Relaxed structures: I41/amd GdVO4(100) on Fm-3m RbCl(110)

2 cells of GdVO4(100) on 3 of RbCl(110), with [001] along [001]; the film is strained by +3.8% and −2.9% in the plane and −0.4% along its normal. The learned potential PET-MAD placed the film on the substrate, for up to three pairs of terminations. DFT then relaxed up to 6 Å on each side of the interface, with the rest of the substrate held and the rest of the film rigid, and the same atoms of each slab alone.

The interface (24 Cl, 24 Gd, 96 O, 24 Rb and 24 V atoms), relaxed in r2SCAN+rVV10:
192
Lattice="0 6.5535 0 -13.902 0 0 0 0 51.84" pbc="T T F"
Rb -11.591 3.276 6.79
Rb -6.957 3.276 6.79
Rb -2.323 3.276 6.79
Cl -11.576 6.552 6.784
Cl -6.942 6.552 6.784
Cl -2.308 6.552 6.784
Rb -13.897 0.005 9.005
Rb -9.263 0.005 9.005
Rb -4.629 0.005 9.005
Cl -9.271 3.28 8.974
Cl -4.637 3.28 8.974
Cl -0.003 3.28 8.974
Cl -11.585 0 11.351
Cl -6.951 0 11.351
Cl -2.317 0 11.351
Rb -11.585 3.277 11.351
Rb -6.951 3.277 11.351
Rb -2.317 3.277 11.351
Rb -9.268 0 13.668
Rb -4.634 0 13.668
Rb 0 0 13.668
Cl -9.268 3.277 13.668
Cl -4.634 3.277 13.668
Cl 0 3.277 13.668
Cl -11.585 0 15.985
Cl -6.951 0 15.985
Cl -2.317 0 15.985
Rb -11.585 3.277 15.985
Rb -6.951 3.277 15.985
Rb -2.317 3.277 15.985
Rb -9.268 0 18.302
Rb -4.634 0 18.302
Rb 0 0 18.302
Cl -9.268 3.277 18.302
Cl -4.634 3.277 18.302
Cl 0 3.277 18.302
Cl -11.484 0.041 20.531
Cl -2.419 0.041 20.532
Cl -6.952 6.459 20.453
Rb -6.95 3.174 20.727
Rb -11.576 3.336 20.747
Rb -2.326 3.336 20.746
Rb 0.001 0.384 22.482
Rb -9.066 6.395 22.791
Rb -4.84 6.393 22.792
Cl -9.438 3.142 23.225
Cl -4.461 3.139 23.222
Cl -0.003 3.602 23.211
O -6.957 6.4 24.777
O -10.554 0.43 24.873
O -3.356 0.43 24.874
O -0.009 6.345 24.957
O -9.125 4.785 26.019
O -4.788 4.783 26.013
V -6.956 0.909 26.081
O -12.618 2.074 26.092
O -8.233 2.067 26.091
O -5.681 2.07 26.085
O -1.295 2.073 26.099
Gd -10.43 2.588 26.065
Gd -3.483 2.588 26.065
Gd -0.006 4.187 26.08
O -11.703 4.668 26.076
O -2.21 4.67 26.083
V -10.465 5.876 26.12
V -3.45 5.875 26.121
V -0.005 0.924 26.178
Gd -6.957 4.208 26.19
O -10.435 0.417 27.439
O -3.49 0.417 27.44
O -6.952 6.347 27.395
O 0.001 6.384 27.495
O -10.397 3.095 28.325
O -3.513 3.094 28.325
O -0.008 3.68 28.341
O -6.958 3.72 28.357
V -10.418 4.184 29.647
V -3.488 4.184 29.647
O -2.205 5.312 29.645
Gd -10.438 0.91 29.656
Gd -3.476 0.91 29.657
O -12.617 1.476 29.681
O -8.239 1.469 29.659
O -5.673 1.482 29.669
O -1.294 1.462 29.672
V -6.961 2.599 29.663
V -0.01 2.591 29.658
O -11.712 5.299 29.654
O -9.141 5.324 29.663
O -4.775 5.31 29.671
Gd -6.957 5.888 29.654
Gd -0.006 5.853 29.678
O -10.412 3.097 30.968
O -3.461 3.097 30.968
O -6.979 3.692 30.966
O -0.028 3.692 30.966
O -10.463 0.417 31.909
O -3.512 0.417 31.909
O -13.877 6.369 31.907
O -6.926 6.369 31.907
V -6.954 0.918 33.218
V -0.003 0.918 33.218
O -8.259 2.03 33.216
O -1.308 2.03 33.216
O -12.634 2.076 33.222
O -5.683 2.076 33.222
Gd -10.44 2.595 33.22
Gd -3.489 2.595 33.22
Gd -6.952 4.19 33.22
Gd -0.001 4.19 33.22
O -11.709 4.712 33.224
O -4.758 4.712 33.224
O -9.131 4.757 33.217
O -2.18 4.757 33.217
V -10.436 5.869 33.221
V -3.485 5.869 33.221
O -10.454 0.415 34.532
O -3.503 0.415 34.532
O -13.887 6.374 34.533
O -6.936 6.374 34.533
O -10.402 3.092 35.473
O -3.45 3.092 35.473
O -6.988 3.693 35.474
O -0.037 3.693 35.474
Gd -10.428 0.913 36.786
Gd -3.477 0.913 36.786
O -8.233 1.435 36.79
O -1.282 1.435 36.79
O -12.606 1.481 36.782
O -5.655 1.481 36.782
V -6.961 2.592 36.786
V -0.01 2.592 36.786
V -10.43 4.195 36.784
V -3.478 4.195 36.784
O -11.735 5.306 36.781
O -4.784 5.306 36.781
O -9.159 5.353 36.787
O -2.208 5.353 36.787
Gd -6.965 5.872 36.785
Gd -0.014 5.872 36.785
O -10.412 3.097 38.098
O -3.461 3.097 38.098
O -6.979 3.692 38.097
O -0.028 3.692 38.097
O -10.463 0.417 39.039
O -3.512 0.417 39.039
O -13.877 6.369 39.038
O -6.926 6.369 39.038
V -6.952 0.923 40.331
V -0.002 0.923 40.331
O -8.248 2.039 40.311
O -1.297 2.039 40.311
O -12.62 2.055 40.333
O -5.669 2.055 40.333
Gd -10.434 2.605 40.347
Gd -3.482 2.605 40.347
Gd -6.958 4.179 40.345
Gd -0.007 4.179 40.345
O -11.723 4.734 40.334
O -9.142 4.746 40.313
O -4.771 4.734 40.334
O -2.191 4.746 40.313
V -10.437 5.863 40.333
V -3.486 5.863 40.333
O -10.428 0.435 41.632
O -3.477 0.435 41.632
O -6.963 6.352 41.631
O -0.012 6.352 41.631
O -10.42 3.106 42.546
O -3.469 3.106 42.546
O -6.965 3.681 42.547
O -0.013 3.681 42.547
Gd -10.431 0.99 43.775
Gd -3.48 0.99 43.775
Gd -6.957 5.787 43.772
Gd -0.006 5.787 43.772
V -6.955 2.572 43.906
V -0.004 2.572 43.906
V -10.431 4.208 43.91
V -3.479 4.208 43.91
O -12.621 1.395 43.969
O -8.241 1.398 43.982
O -5.67 1.395 43.969
O -1.29 1.398 43.982
O -11.716 5.384 43.974
O -9.147 5.388 43.989
O -4.766 5.384 43.974
O -2.196 5.388 43.989
O -10.439 3.068 45.098
O -3.488 3.068 45.098
O -6.951 3.708 45.097
O 0 3.708 45.097

The strained slab of I41/amd GdVO4(100) alone (24 Gd, 96 O and 24 V atoms), relaxed in r2SCAN+rVV10:
144
Lattice="0 6.5535 0 -13.902 0 0 0 0 33.6" pbc="T T F"
O -10.429 0.44 6.644
O -3.478 0.44 6.644
O -6.958 6.337 6.643
O -0.007 6.337 6.643
V -6.955 0.914 7.841
V -0.004 0.914 7.841
O -12.627 2.096 7.776
O -8.236 2.094 7.782
O -5.676 2.096 7.776
O -1.284 2.094 7.782
O -11.711 4.683 7.778
O -9.152 4.684 7.784
O -4.76 4.683 7.778
O -2.201 4.684 7.784
V -10.432 5.864 7.843
V -3.481 5.864 7.843
Gd -10.432 2.537 7.972
Gd -3.481 2.537 7.972
Gd -6.955 4.24 7.971
Gd -0.004 4.24 7.971
O -10.437 0.393 9.21
O -3.486 0.393 9.21
O -6.95 6.387 9.209
O 0.001 6.387 9.209
O -10.431 3.067 10.154
O -3.479 3.067 10.154
O -6.957 3.712 10.153
O -0.006 3.712 10.153
Gd -10.432 0.891 11.44
Gd -3.481 0.891 11.44
Gd -6.955 5.888 11.439
Gd -0.004 5.888 11.439
O -12.619 1.479 11.471
O -8.242 1.466 11.461
O -5.668 1.479 11.471
O -1.291 1.466 11.461
V -6.96 2.597 11.46
V -0.009 2.597 11.46
V -10.427 4.183 11.46
V -3.476 4.183 11.46
O -11.719 5.3 11.47
O -9.145 5.313 11.461
O -4.768 5.3 11.47
O -2.194 5.313 11.461
O -10.41 3.093 12.765
O -3.459 3.093 12.765
O -6.978 3.688 12.764
O -0.026 3.688 12.764
O -10.462 0.412 13.706
O -3.511 0.412 13.706
O -13.876 6.364 13.705
O -6.925 6.364 13.705
V -6.953 0.914 15.016
V -0.002 0.914 15.016
O -8.258 2.025 15.014
O -1.307 2.025 15.014
O -12.633 2.072 15.019
O -5.682 2.072 15.019
Gd -10.439 2.591 15.018
Gd -3.488 2.591 15.018
Gd -6.951 4.186 15.018
Gd 0 4.186 15.018
O -11.707 4.708 15.022
O -4.756 4.708 15.022
O -9.13 4.753 15.014
O -2.179 4.753 15.014
V -10.435 5.865 15.018
V -3.484 5.865 15.018
O -10.453 0.411 16.33
O -3.502 0.411 16.33
O -13.886 6.37 16.331
O -6.935 6.37 16.331
O -10.4 3.088 17.27
O -3.449 3.088 17.27
O -6.986 3.689 17.272
O -0.035 3.689 17.272
Gd -10.426 0.909 18.583
Gd -3.475 0.909 18.583
O -8.232 1.431 18.587
O -1.281 1.431 18.587
O -12.605 1.477 18.58
O -5.654 1.477 18.58
V -6.96 2.588 18.583
V -0.009 2.588 18.583
V -10.428 4.19 18.581
V -3.477 4.19 18.581
O -11.733 5.302 18.579
O -9.158 5.348 18.585
O -4.782 5.302 18.579
O -2.207 5.348 18.585
Gd -6.963 5.868 18.583
Gd -0.012 5.868 18.583
O -10.41 3.093 19.896
O -3.459 3.093 19.896
O -6.978 3.688 19.895
O -0.026 3.688 19.895
O -10.462 0.412 20.837
O -3.511 0.412 20.837
O -13.876 6.364 20.836
O -6.925 6.364 20.836
V -6.951 0.919 22.129
V 0 0.919 22.129
O -8.247 2.035 22.108
O -1.296 2.035 22.108
O -12.618 2.051 22.131
O -5.668 2.051 22.131
Gd -10.432 2.601 22.145
Gd -3.481 2.601 22.145
Gd -6.957 4.175 22.143
Gd -0.006 4.175 22.143
O -11.721 4.73 22.132
O -9.141 4.741 22.111
O -4.77 4.73 22.132
O -2.19 4.741 22.111
V -10.436 5.859 22.131
V -3.485 5.859 22.131
O -10.427 0.431 23.43
O -3.475 0.431 23.43
O -6.962 6.348 23.429
O -0.011 6.348 23.429
O -10.419 3.102 24.344
O -3.468 3.102 24.344
O -6.963 3.677 24.344
O -0.012 3.677 24.344
Gd -10.43 0.986 25.572
Gd -3.479 0.986 25.572
Gd -6.956 5.782 25.569
Gd -0.005 5.782 25.569
V -6.954 2.568 25.704
V -0.003 2.568 25.704
V -10.429 4.204 25.708
V -3.478 4.204 25.708
O -12.62 1.391 25.767
O -8.24 1.393 25.779
O -5.669 1.391 25.767
O -1.289 1.393 25.779
O -11.715 5.38 25.772
O -9.146 5.384 25.787
O -4.764 5.38 25.772
O -2.195 5.384 25.787
O -10.438 3.064 26.895
O -3.487 3.064 26.895
O -6.95 3.704 26.894
O 0.001 3.704 26.894
